Relaxed structures: Fm-3m Pt(111) on R-3m LiCoO2(0001)

2 cells of Pt(111) on 2 of LiCoO2(0001), with [10-1] along [11-20]; the film is strained by +0.7% and +0.7% in the plane and −0.8% along its normal. The learned potential PET-MAD placed the film on the substrate, for up to three pairs of terminations. DFT then relaxed up to 6 Å on each side of the interface, with the rest of the substrate held and the rest of the film rigid, and the same atoms of each slab alone.

The interface (Co8Li8O16Pt12), relaxed in r2SCAN+rVV10:
44
Lattice="-1.4015 2.4275 0 -4.2046 -2.4275 0 0 0 44.8" pbc="T T F"
Li -4.248 0.784 6.688
O -5.594 0.006 7.63
O -2.821 -0.012 7.569
Co -4.212 -0.814 8.634
Co -2.795 1.622 8.586
O -4.19 0.817 9.633
O -1.417 0.8 9.618
Li -5.602 0.001 10.931
Li -2.801 -0.002 10.924
O -4.205 -0.809 12.236
O -1.401 -0.809 12.236
Co -2.803 -1.618 13.257
Co -1.401 0.809 13.257
O -2.803 0 14.278
O 0 0 14.278
Li -4.205 -0.809 15.567
Li -1.401 -0.809 15.567
O -2.803 -1.618 16.856
O -1.401 0.809 16.856
Co -2.803 0 17.877
Co 0 0 17.877
O -4.205 -0.809 18.898
O -1.401 -0.809 18.898
Li -2.8 -1.614 20.207
Li -1.399 0.811 20.2
O -4.189 -2.416 21.5
O -2.81 -0.001 21.484
Co -4.208 -0.808 22.537
Co -1.391 -0.8 22.503
O -2.777 -1.6 23.509
O -1.415 0.805 23.475
Li -2.792 0.011 24.615
Pt -1.241 0.915 26.833
Pt -2.655 -1.52 26.874
Pt -4.078 -0.725 29.139
Pt -1.267 -0.72 29.126
Pt -2.689 0.077 31.346
Pt -4.093 -2.352 31.353
Pt -2.71 -1.554 33.562
Pt -1.309 0.873 33.562
Pt -4.109 -0.745 35.79
Pt -1.306 -0.745 35.79
Pt -4.106 -2.361 38.06
Pt -2.705 0.066 38.06

The strained slab of Fm-3m Pt(111) alone (Pt12), relaxed in r2SCAN+rVV10:
12
Lattice="-1.4015 2.4275 0 -4.2046 -2.4275 0 0 0 25.6" pbc="T T F"
Pt -2.646 -1.517 7.226
Pt -1.245 0.911 7.226
Pt -4.056 -0.715 9.488
Pt -1.253 -0.715 9.488
Pt -4.063 -2.339 11.7
Pt -2.662 0.089 11.7
Pt -2.672 -1.536 13.913
Pt -1.27 0.891 13.913
Pt -4.07 -0.727 16.142
Pt -1.267 -0.727 16.142
Pt -4.068 -2.343 18.411
Pt -2.666 0.084 18.411
